SbPSSe2 (Cm)

This crystal was built from As2SSe2 (C2/m; itself a constructed crystal) by replacing As by P, then replacing 50% of the P by Sb in an ordered pattern.

Our DFT code relaxed the cell in rVV10, with our DFT code's soft PAW datasets, plane waves to 420 eV, Gaussian smearing of 0.02 eV. A copy was also relaxed with the hybrid HSE06+D3(BJ) (VASP) and the machine-learned potential MACE-MPA-0+D3(BJ).

Computing times, on virtual CPUs of a shared AMD EPYC server
Method | k-points | One run
rVV10 (our DFT code) | 7×7×3 | 88 s on 1 CPU
r2SCAN+D3(BJ) (our DFT code) | 7×7×3 | 70 s on 1 CPU
MS1 (VASP) | 7×7×3 | not given
CAM-B3LYP (VASP) | 4×4×2 | not given
HSE06+D3(BJ) (VASP) | 4×4×2 | not given
MACE-MPA-0+D3(BJ) | n/a | under 1 s on 1 CPU
One run is the wall time to compute the 10-atom cell from scratch, at fixed geometry with those k-points, plus any analysis of its bands, orbitals and charges, which differs between methods. Semilocal runs correct the energies, forces and stresses of HSE06+D3(BJ) (VASP) for a coarse k-mesh, and a single run's time leaves them out.

A machine-learned potential finds that this structure, once disturbed, distorts and gains at least 23 meV per atom. Spin-orbit coupling is left out of the properties listed below, though the crystal holds Sb. The formation energy's elemental references include orthorhombic P and the S8 molecule. HSE06+D3(BJ) (VASP): In tests on layered crystals, this functional made a layer's own lattice about 1% too small, and put the layers about 3% too close. The HSE06+D3(BJ) k-mesh is coarse, which can put its gap about 0.05 eV off. The geometry comes from the rVV10 functional, which tends to make lattice constants too large, by up to about 3%.

data_SbPSSe2
_symmetry_space_group_name_H-M 'Cm'
_symmetry_Int_Tables_number 8
_cell_length_a 13.821
_cell_length_b 3.822
_cell_length_c 9.841
_cell_angle_alpha 90
_cell_angle_beta 97.79
_cell_angle_gamma 90
loop_
_atom_site_label
_atom_site_fract_x
_atom_site_fract_y
_atom_site_fract_z
S1 0.8619 0 0.0249
S2 0.1453 0 0.9291
Sb1 0.9002 0 0.5765
P1 0.1082 0 0.4234
Sb2 0.7022 0 0.1175
P2 0.2925 0 0.857
Se1 0.7275 0 0.6792
Se2 0.261 0 0.346
Se3 0.5204 0 0.3017
Se4 0.4809 0 0.7446

Property | rVV10 | HSE06+D3(BJ) | MACE-MPA-0+D3(BJ)
Band gap (eV) | 0.19 | 0.55 | n/a
Formation energy (eV/atom) | −0.111 | −0.105 | −0.117
Volume per atom (Å³) | 25.75 | 22.91 | 25.16

The rVV10 gap is so narrow that the bands may be crossed or inverted.

At 0 K, rVV10 finds it unstable, with imaginary vibration at the zone centre (down to 153i cm⁻¹).